Relaxed structures from a DFT study of the etch step (*O)2Si(OH)2 + H2O(g) → (*O)Si(OH)3 + *OH (H2O breaking the Si-O back bond; once the site has reacted with 1 H2O) on α-cristobalite SiO2(101) with 4.9 single silanols per nm²

They can include metastable forms, forms that only their symmetry keeps from distorting, and reference structures, such as a clean host or a free molecule. Many lattices were held, and may come from another functional. Learned potentials proposed many of the starting structures, and made any amorphous part.

A slab (20 H, 66 O and 32 Si atoms), relaxed in r2SCAN+rVV10 with the first 40 atoms held:
118
Lattice="12.8567 0 0 -2.0524 12.6918 0 0 0 25" pbc="T T F"
H 7.08 2.814 6
H 3.353 5.987 6
H -0.375 9.16 6
H 8.755 12.333 6
H 1.73 0.184 6.474
H 10.859 3.357 6.474
H 7.132 6.53 6.474
H 3.405 9.703 6.474
O 5.86 1.102 7.332
O 2.133 4.275 7.332
O 11.262 7.448 7.332
O 7.535 10.621 7.332
Si 6.589 2.542 7.355
Si 2.862 5.715 7.355
Si -0.866 8.888 7.355
Si 8.264 12.061 7.355
Si 2.254 0.295 7.843
O 9.267 0.518 7.774
Si 11.383 3.467 7.843
O 5.539 3.691 7.774
Si 7.656 6.64 7.843
O 1.812 6.864 7.774
Si 3.929 9.813 7.843
O 10.941 10.037 7.774
O 0 2.816 7.898
O 9.129 5.989 7.898
O 5.402 9.162 7.898
O 1.675 12.335 7.898
Si 5.232 0.017 8.345
O 2.383 1.84 8.29
Si 1.505 3.19 8.345
O 11.512 5.013 8.29
Si 10.634 6.363 8.345
O 7.785 8.186 8.29
Si 6.907 9.536 8.345
O 4.058 11.358 8.29
O 7.806 2.577 8.414
O 4.078 5.75 8.414
O 0.351 8.923 8.414
O 9.481 12.096 8.414
Si 10.78 11.239 8.849
Si 9.102 1.712 8.857
O 10.403 2.672 8.865
Si 5.38 4.895 8.852
O 6.682 5.85 8.863
Si 1.651 8.065 8.855
O 2.955 9.019 8.864
O -0.772 12.191 8.866
O 5.264 0.63 9.834
O 1.524 3.834 9.825
O 10.629 7.028 9.819
O 6.983 10.175 9.82
O 8.889 1.093 10.343
O 10.57 10.673 10.346
O 5.196 4.336 10.355
O 1.456 7.495 10.354
H 5.264 11.968 11.129
O -0.032 2.258 11.235
O 5.504 8.505 11.24
Si 6.224 9.947 11.217
Si 4.645 0.534 11.322
Si 0.819 3.635 11.259
O 9.07 5.531 11.304
Si 9.946 6.888 11.269
O 5.088 11.073 11.45
O 3.575 1.734 11.531
O 1.847 11.804 11.488
O -0.164 4.885 11.556
O 8.984 8.151 11.584
Si 9.35 1.445 11.87
Si 5.654 4.56 11.893
Si 1.92 7.743 11.889
Si 11.069 10.953 11.863
O 9.554 3.048 11.999
O 3.395 7.129 12.136
O -0.324 10.328 12.083
O 10.805 0.798 12.168
O 7.12 3.931 12.152
O 2.027 9.306 12.247
O -1.684 12.529 12.181
O 5.878 0.758 12.331
Si 8.666 4.352 12.335
O 5.783 6.122 12.278
Si 12.357 1.185 12.363
O 1.951 3.61 12.42
O 11.116 6.86 12.39
Si 4.942 7.493 12.384
O 7.345 10.081 12.402
Si 1.208 10.685 12.476
Si 3.32 2.799 12.732
Si -0.416 5.983 12.721
Si 8.713 9.256 12.738
O 4.569 3.824 12.831
O 0.861 6.967 12.842
O 9.984 10.246 12.846
O 8.291 0.841 12.9
H 6.162 11.422 13.623
Si 6.778 0.712 13.697
O -0.243 1.828 13.841
O 5.146 8.203 13.838
O 8.923 4.8 13.88
O 1.274 11.17 14.01
O 3.066 2.042 14.145
H 9.854 4.876 14.142
O -0.795 5.233 14.12
H 0.655 1.722 14.187
H 6.044 8.167 14.194
O 8.347 8.556 14.163
O 5.43 11.729 14.194
H -0.349 4.399 14.312
H 4.778 11.016 14.289
H 2.02 11.746 14.277
H 3.783 1.453 14.439
H 8.965 7.924 14.54
O 5.394 0.171 14.64
H 7.745 2.543 14.571
O 6.986 1.972 14.726
H 5.53 0.345 15.578

A slab (20 H, 66 O and 32 Si atoms), relaxed in r2SCAN+rVV10 with the first 40 atoms held:
118
Lattice="12.8567 0 0 -2.0524 12.6918 0 0 0 25" pbc="T T F"
H 7.08 2.814 6
H 3.353 5.987 6
H -0.375 9.16 6
H 8.755 12.333 6
H 1.73 0.184 6.474
H 10.859 3.357 6.474
H 7.132 6.53 6.474
H 3.405 9.703 6.474
O 5.86 1.102 7.332
O 2.133 4.275 7.332
O 11.262 7.448 7.332
O 7.535 10.621 7.332
Si 6.589 2.542 7.355
Si 2.862 5.715 7.355
Si -0.866 8.888 7.355
Si 8.264 12.061 7.355
Si 2.254 0.295 7.843
O 9.267 0.518 7.774
Si 11.383 3.467 7.843
O 5.539 3.691 7.774
Si 7.656 6.64 7.843
O 1.812 6.864 7.774
Si 3.929 9.813 7.843
O 10.941 10.037 7.774
O 0 2.816 7.898
O 9.129 5.989 7.898
O 5.402 9.162 7.898
O 1.675 12.335 7.898
Si 5.232 0.017 8.345
O 2.383 1.84 8.29
Si 1.505 3.19 8.345
O 11.512 5.013 8.29
Si 10.634 6.363 8.345
O 7.785 8.186 8.29
Si 6.907 9.536 8.345
O 4.058 11.358 8.29
O 7.806 2.577 8.414
O 4.078 5.75 8.414
O 0.351 8.923 8.414
O 9.481 12.096 8.414
Si 9.109 1.719 8.843
Si 10.774 11.237 8.844
O 10.408 2.678 8.868
Si 5.379 4.893 8.856
O 6.681 5.848 8.863
Si 1.65 8.063 8.854
O 2.952 9.022 8.865
O -0.773 12.186 8.866
O 1.542 3.904 9.785
O 10.657 7.025 9.817
O 6.933 10.175 9.825
O 5.236 0.569 9.885
O 8.951 1.107 10.336
O 1.461 7.466 10.341
O 10.502 10.657 10.322
O 5.218 4.298 10.35
O 0.25 2.164 11.198
Si 0.9 3.644 11.232
O 9.153 5.432 11.239
Si 4.521 0.43 11.336
Si 9.985 6.82 11.263
O 5.573 8.421 11.261
Si 6.256 9.883 11.258
O 1.711 11.702 11.436
H 5.288 11.899 11.462
O 3.49 1.666 11.552
O -0.198 4.778 11.575
O 9.003 8.052 11.606
O 5.087 10.962 11.589
Si 9.586 1.402 11.799
Si 11.087 10.831 11.818
Si 5.72 4.474 11.885
Si 1.959 7.664 11.872
O -0.351 10.077 11.899
O 11.047 0.765 11.999
O 9.653 2.986 12.07
O 7.2 3.856 12.106
O 3.436 7.045 12.074
O -1.514 12.391 12.166
Si 12.598 1.094 12.307
O 2.073 3.761 12.337
Si 8.737 4.298 12.321
O 5.818 6.028 12.294
O 2.058 9.225 12.259
O 11.15 6.794 12.388
Si 4.977 7.405 12.386
O 7.421 10.025 12.381
Si 1.119 10.535 12.404
O 5.623 0.551 12.53
Si 3.321 2.803 12.711
Si -0.392 5.911 12.724
O 4.679 3.67 12.825
O 0.909 6.862 12.815
Si 8.748 9.171 12.752
O 10.02 10.167 12.842
O 8.597 0.68 12.875
H 6.861 12.584 13.334
H 4.836 11.067 13.547
O -0.066 1.735 13.788
O 8.979 4.845 13.832
O 5.104 8.084 13.85
O 0.97 11.006 13.933
Si 6.079 0.364 14.074
H 0.853 1.761 14.108
O 2.87 2.145 14.125
H 9.905 4.888 14.118
O -0.766 5.195 14.142
H 5.99 8.196 14.216
O 8.383 8.479 14.177
H 1.584 11.638 14.342
O 4.845 11.679 14.301
H 7.647 1.867 14.405
H -0.289 4.39 14.374
H 3.473 1.494 14.536
H 8.899 7.722 14.47
O 6.779 1.646 14.757
O 4.647 0.259 14.938
H 4.773 0.176 15.889

A slab (20 H, 66 O and 32 Si atoms), relaxed in r2SCAN+rVV10 with the first 40 atoms held:
118
Lattice="12.8567 0 0 -2.0524 12.6918 0 0 0 25" pbc="T T F"
H 7.08 2.814 6
H 3.353 5.987 6
H -0.375 9.16 6
H 8.755 12.333 6
H 1.73 0.184 6.474
H 10.859 3.357 6.474
H 7.132 6.53 6.474
H 3.405 9.703 6.474
O 5.86 1.102 7.332
O 2.133 4.275 7.332
O 11.262 7.448 7.332
O 7.535 10.621 7.332
Si 6.589 2.542 7.355
Si 2.862 5.715 7.355
Si -0.866 8.888 7.355
Si 8.264 12.061 7.355
Si 2.254 0.295 7.843
O 9.267 0.518 7.774
Si 11.383 3.467 7.843
O 5.539 3.691 7.774
Si 7.656 6.64 7.843
O 1.812 6.864 7.774
Si 3.929 9.813 7.843
O 10.941 10.037 7.774
O 0 2.816 7.898
O 9.129 5.989 7.898
O 5.402 9.162 7.898
O 1.675 12.335 7.898
Si 5.232 0.017 8.345
O 2.383 1.84 8.29
Si 1.505 3.19 8.345
O 11.512 5.013 8.29
Si 10.634 6.363 8.345
O 7.785 8.186 8.29
Si 6.907 9.536 8.345
O 4.058 11.358 8.29
O 7.806 2.577 8.414
O 4.078 5.75 8.414
O 0.351 8.923 8.414
O 9.481 12.096 8.414
Si 1.654 8.069 8.85
Si 9.103 1.718 8.852
O 10.407 2.67 8.869
Si 5.374 4.892 8.851
O 6.681 5.841 8.867
O 2.956 9.025 8.861
Si 10.783 11.238 8.853
O -0.774 12.197 8.864
O 5.302 0.671 9.816
O 1.479 3.838 9.826
O 10.663 6.983 9.835
O 6.957 10.163 9.827
O 8.886 1.117 10.344
O 5.135 4.308 10.341
O 1.477 7.514 10.351
O 10.614 10.662 10.353
H 5.25 11.827 11.074
Si 4.565 0.499 11.236
O 1.783 11.751 11.242
O 0.003 2.264 11.322
Si 0.824 3.666 11.29
O 9.076 5.462 11.284
Si 9.978 6.81 11.284
O 5.586 8.411 11.27
Si 6.271 9.875 11.261
O 3.463 1.668 11.449
O 5.113 10.985 11.526
O -0.154 4.893 11.645
O 9.023 8.081 11.568
Si 9.353 1.42 11.872
Si 5.636 4.464 11.871
Si 1.958 7.767 11.879
Si 11.085 10.922 11.884
O 7.113 3.836 12.042
O 9.548 3.003 12.134
O 3.415 7.12 12.121
O 10.8 0.759 12.152
O 2.098 9.338 12.232
O -0.289 10.35 12.157
O -1.687 12.505 12.201
Si 8.632 4.322 12.344
O 5.742 6.004 12.323
O 5.676 0.695 12.375
Si 12.346 1.15 12.377
O 2.021 3.666 12.383
O 11.111 6.782 12.437
Si 4.97 7.423 12.408
O 7.416 9.998 12.4
Si 1.268 10.71 12.378
Si 3.284 2.711 12.682
Si 8.761 9.164 12.745
O 4.628 3.621 12.834
Si -0.361 6.014 12.816
O 0.869 7.061 12.824
O 10.024 10.175 12.85
O 8.269 0.749 12.852
Si 6.801 0.622 13.538
O 8.817 4.902 13.843
O 1.498 11.416 13.833
O 12.514 1.732 13.903
O 5.16 8.107 13.866
H 4.968 11.143 13.893
H 3.214 0.996 14.15
O 2.921 1.914 14.054
H 0.569 1.896 14.191
H 6.062 8.161 14.209
O 8.429 8.418 14.153
H 2.396 11.372 14.196
H 6.035 2.56 14.303
O -0.404 5.4 14.296
O 4.599 11.911 14.346
H 9.361 4.339 14.427
H 8.927 7.624 14.374
O 6.535 1.797 14.613
H 11.771 4.773 14.597
H 11.285 2.714 14.753
O 10.735 3.415 15.166
H 10.719 3.225 16.109

A slab (20 H, 66 O and 32 Si atoms), relaxed in r2SCAN+rVV10 with the first 40 atoms held:
118
Lattice="12.8567 0 0 -2.0524 12.6918 0 0 0 25" pbc="T T F"
H 7.08 2.814 6
H 3.353 5.987 6
H -0.375 9.16 6
H 8.755 12.333 6
H 1.73 0.184 6.474
H 10.859 3.357 6.474
H 7.132 6.53 6.474
H 3.405 9.703 6.474
O 5.86 1.102 7.332
O 2.133 4.275 7.332
O 11.262 7.448 7.332
O 7.535 10.621 7.332
Si 6.589 2.542 7.355
Si 2.862 5.715 7.355
Si -0.866 8.888 7.355
Si 8.264 12.061 7.355
Si 2.254 0.295 7.843
O 9.267 0.518 7.774
Si 11.383 3.467 7.843
O 5.539 3.691 7.774
Si 7.656 6.64 7.843
O 1.812 6.864 7.774
Si 3.929 9.813 7.843
O 10.941 10.037 7.774
O 0 2.816 7.898
O 9.129 5.989 7.898
O 5.402 9.162 7.898
O 1.675 12.335 7.898
Si 5.232 0.017 8.345
O 2.383 1.84 8.29
Si 1.505 3.19 8.345
O 11.512 5.013 8.29
Si 10.634 6.363 8.345
O 7.785 8.186 8.29
Si 6.907 9.536 8.345
O 4.058 11.358 8.29
O 7.806 2.577 8.414
O 4.078 5.75 8.414
O 0.351 8.923 8.414
O 9.481 12.096 8.414
Si 9.107 1.717 8.85
O 10.406 2.675 8.867
Si 5.379 4.892 8.856
O 6.68 5.848 8.864
Si 1.65 8.065 8.857
O 2.954 9.022 8.863
Si 10.778 11.238 8.851
O -0.771 12.189 8.865
O 1.529 3.885 9.793
O 10.651 7.021 9.818
O 6.961 10.172 9.821
O 5.24 0.617 9.85
O 8.92 1.109 10.344
O 10.549 10.68 10.345
O 5.216 4.305 10.359
O 1.458 7.501 10.358
H 5.285 11.908 10.953
O 0.098 2.227 11.211
Si 0.847 3.662 11.23
Si 6.247 9.939 11.247
Si 4.603 0.511 11.336
O 9.053 5.515 11.254
Si 9.948 6.865 11.257
O 5.495 8.509 11.273
O -0.2 4.851 11.539
O 5.142 11.109 11.476
O 1.833 11.772 11.509
O 3.528 1.702 11.585
O 9.001 8.13 11.564
Si 9.444 1.474 11.845
Si 5.668 4.532 11.9
Si 1.918 7.722 11.9
Si 11.07 10.922 11.861
O 9.593 3.072 12.014
O -0.326 10.268 12.019
O 10.892 0.839 12.139
O 3.392 7.103 12.134
O 7.138 3.916 12.209
O -1.642 12.494 12.203
O 2.02 3.741 12.337
Si 8.69 4.37 12.341
O 5.772 6.095 12.265
O 2.025 9.279 12.291
O 5.804 0.747 12.382
Si 12.453 1.185 12.357
O 11.101 6.816 12.394
Si 4.938 7.474 12.398
O 7.381 10.035 12.399
Si 1.18 10.646 12.484
Si 3.29 2.823 12.742
Si -0.428 5.946 12.716
Si 8.732 9.213 12.743
O 0.851 6.927 12.83
O 8.387 0.853 12.88
O 4.625 3.746 12.862
O 10.002 10.21 12.852
Si 6.934 0.584 13.524
O -0.142 1.87 13.812
O 8.973 4.904 13.849
H 4.911 11.074 13.832
O 5.125 8.135 13.867
O 1.124 11.129 14.015
H 0.786 1.863 14.108
H 9.903 4.919 14.125
O -0.792 5.181 14.111
O 2.829 2.181 14.151
H 6.029 8.214 14.199
O 8.387 8.471 14.15
H -0.389 4.317 14.264
O 4.783 11.884 14.334
H 6.513 2.588 14.43
H 8.927 7.723 14.421
H 1.764 11.719 14.441
H 3.379 1.569 14.692
O 6.614 1.671 14.71
H 5.213 0.873 15.548
O 4.312 0.49 15.58
H 4.113 0.295 16.5

A slab (20 H, 66 O and 32 Si atoms), relaxed in r2SCAN+rVV10 with the first 40 atoms held:
118
Lattice="12.8567 0 0 -2.0524 12.6918 0 0 0 25" pbc="T T F"
H 7.08 2.814 6
H 3.353 5.987 6
H -0.375 9.16 6
H 8.755 12.333 6
H 1.73 0.184 6.474
H 10.859 3.357 6.474
H 7.132 6.53 6.474
H 3.405 9.703 6.474
O 5.86 1.102 7.332
O 2.133 4.275 7.332
O 11.262 7.448 7.332
O 7.535 10.621 7.332
Si 6.589 2.542 7.355
Si 2.862 5.715 7.355
Si -0.866 8.888 7.355
Si 8.264 12.061 7.355
Si 2.254 0.295 7.843
O 9.267 0.518 7.774
Si 11.383 3.467 7.843
O 5.539 3.691 7.774
Si 7.656 6.64 7.843
O 1.812 6.864 7.774
Si 3.929 9.813 7.843
O 10.941 10.037 7.774
O 0 2.816 7.898
O 9.129 5.989 7.898
O 5.402 9.162 7.898
O 1.675 12.335 7.898
Si 5.232 0.017 8.345
O 2.383 1.84 8.29
Si 1.505 3.19 8.345
O 11.512 5.013 8.29
Si 10.634 6.363 8.345
O 7.785 8.186 8.29
Si 6.907 9.536 8.345
O 4.058 11.358 8.29
O 7.806 2.577 8.414
O 4.078 5.75 8.414
O 0.351 8.923 8.414
O 9.481 12.096 8.414
Si 9.106 1.719 8.851
O 10.407 2.674 8.866
Si 5.377 4.891 8.856
O 6.679 5.845 8.865
Si 1.65 8.069 8.864
O 2.959 9.018 8.863
Si 10.776 11.238 8.851
O -0.772 12.188 8.865
O 5.307 0.626 9.837
O 1.524 3.842 9.819
O 10.654 7.019 9.817
O 6.95 10.155 9.83
O 8.908 1.126 10.346
O 10.529 10.682 10.345
O 5.179 4.305 10.354
O 1.45 7.563 10.388
H 5.242 11.842 11.023
O 0.024 2.211 11.23
O 9.054 5.478 11.217
Si 9.941 6.834 11.247
Si 4.573 0.432 11.262
Si 0.837 3.613 11.255
O 5.528 8.429 11.273
Si 6.241 9.881 11.252
O 1.779 11.69 11.265
O 3.483 1.62 11.457
O 5.106 11.017 11.505
O -0.164 4.837 11.574
O 8.98 8.089 11.562
Si 9.377 1.47 11.867
Si 5.623 4.48 11.902
Si 1.888 7.765 11.942
Si 11.027 10.915 11.869
O -0.358 10.291 12.035
O 9.561 3.061 12.084
O 10.816 0.815 12.18
O 7.113 3.905 12.165
O 3.361 7.151 12.169
O -1.709 12.485 12.233
Si 8.653 4.372 12.335
O 5.68 6.027 12.336
O 5.682 0.613 12.411
Si 12.376 1.172 12.377
O 2.004 3.609 12.384
O 11.088 6.784 12.387
Si 4.921 7.451 12.426
O 1.974 9.311 12.407
O 7.369 9.998 12.408
Si 1.16 10.71 12.412
Si 3.286 2.665 12.683
Si -0.433 5.937 12.735
Si 8.716 9.163 12.748
O 8.272 0.846 12.845
O 4.606 3.611 12.831
O 0.824 6.945 12.85
O 9.977 10.17 12.853
Si 6.835 0.598 13.546
O -0.217 1.858 13.834
O 8.91 4.991 13.818
H 5.154 11.129 13.803
O 1.223 11.541 13.796
O 5.139 8.142 13.876
H 3.14 0.89 14.048
O 2.961 1.849 14.051
H 9.826 4.955 14.135
O -0.799 5.182 14.133
O 8.378 8.403 14.147
H 0.693 1.793 14.16
H 6.047 8.193 14.205
H -0.423 4.306 14.282
H 8.806 7.558 14.326
O 4.84 11.865 14.343
H 5.993 2.466 14.41
H 1.74 11.234 14.599
O 6.49 1.688 14.684
H 3.578 11.266 15.442
O 2.734 10.93 15.811
H 2.586 11.423 16.623

A slab (20 H, 66 O and 32 Si atoms), relaxed in r2SCAN+rVV10 with the first 40 atoms held:
118
Lattice="12.8567 0 0 -2.0524 12.6918 0 0 0 25" pbc="T T F"
H 7.08 2.814 6
H 3.353 5.987 6
H -0.375 9.16 6
H 8.755 12.333 6
H 1.73 0.184 6.474
H 10.859 3.357 6.474
H 7.132 6.53 6.474
H 3.405 9.703 6.474
O 5.86 1.102 7.332
O 2.133 4.275 7.332
O 11.262 7.448 7.332
O 7.535 10.621 7.332
Si 6.589 2.542 7.355
Si 2.862 5.715 7.355
Si -0.866 8.888 7.355
Si 8.264 12.061 7.355
Si 2.254 0.295 7.843
O 9.267 0.518 7.774
Si 11.383 3.467 7.843
O 5.539 3.691 7.774
Si 7.656 6.64 7.843
O 1.812 6.864 7.774
Si 3.929 9.813 7.843
O 10.941 10.037 7.774
O 0 2.816 7.898
O 9.129 5.989 7.898
O 5.402 9.162 7.898
O 1.675 12.335 7.898
Si 5.232 0.017 8.345
O 2.383 1.84 8.29
Si 1.505 3.19 8.345
O 11.512 5.013 8.29
Si 10.634 6.363 8.345
O 7.785 8.186 8.29
Si 6.907 9.536 8.345
O 4.058 11.358 8.29
O 7.806 2.577 8.414
O 4.078 5.75 8.414
O 0.351 8.923 8.414
O 9.481 12.096 8.414
Si 5.383 4.892 8.839
Si 9.101 1.715 8.858
O 10.405 2.669 8.867
O 6.677 5.855 8.862
Si 1.654 8.065 8.854
O 2.954 9.022 8.861
Si 10.785 11.239 8.853
O -0.774 12.2 8.862
O 5.235 0.695 9.81
O 1.497 3.859 9.814
O 10.619 7.03 9.818
O 6.958 10.155 9.826
O 5.239 4.256 10.316
O 1.493 7.476 10.35
O 8.88 1.109 10.357
O 10.635 10.672 10.359
H 5.431 12.144 10.886
O -0.123 2.367 11.25
Si 0.755 3.726 11.236
Si 6.184 10.097 11.243
Si 4.523 0.648 11.26
O 8.986 5.601 11.299
Si 9.898 6.938 11.255
O 5.158 11.338 11.344
O 3.449 1.86 11.446
O 5.324 8.735 11.378
O 1.727 11.914 11.39
O -0.199 5.005 11.499
O 8.966 8.227 11.534
Si 5.621 4.622 11.841
Si 9.313 1.515 11.885
Si 1.892 7.813 11.888
Si 11.066 11.025 11.886
O 9.471 3.121 11.976
O 5.73 6.218 12.008
O 1.998 9.398 12.113
O -1.746 12.618 12.121
O 10.755 0.892 12.241
O 5.657 0.946 12.348
O 7.061 4.035 12.297
O 3.341 7.209 12.276
O -0.332 10.467 12.259
Si 12.318 1.271 12.377
O 1.877 3.723 12.405
Si 8.631 4.439 12.371
O 11.046 6.91 12.399
Si 4.907 7.55 12.396
O 7.34 10.147 12.384
Si 1.244 10.787 12.456
Si 3.254 2.912 12.674
Si -0.459 6.068 12.699
Si 8.694 9.325 12.698
O 4.5 3.947 12.785
O 0.787 7.089 12.829
O 9.965 10.31 12.842
O 8.225 0.932 12.914
Si 6.728 0.803 13.549
O -0.229 1.883 13.853
O 8.96 4.921 13.883
O 5.31 7.951 13.93
O 1.546 11.274 13.963
O 3.01 2.173 14.099
H 9.896 4.961 14.134
O -0.805 5.281 14.085
H 6.245 7.799 14.133
O 8.346 8.597 14.124
H 0.679 1.79 14.172
H 2.474 11.48 14.181
H 6.619 2.9 14.293
H -0.319 4.472 14.285
O 4.344 12.111 14.292
H 9.026 8.053 14.533
H 3.78 1.868 14.593
O 6.455 2.006 14.612
H 5.011 11.514 14.732
H 5.481 9.526 14.957
H 6.798 10.276 15.115
O 5.871 10.312 15.378
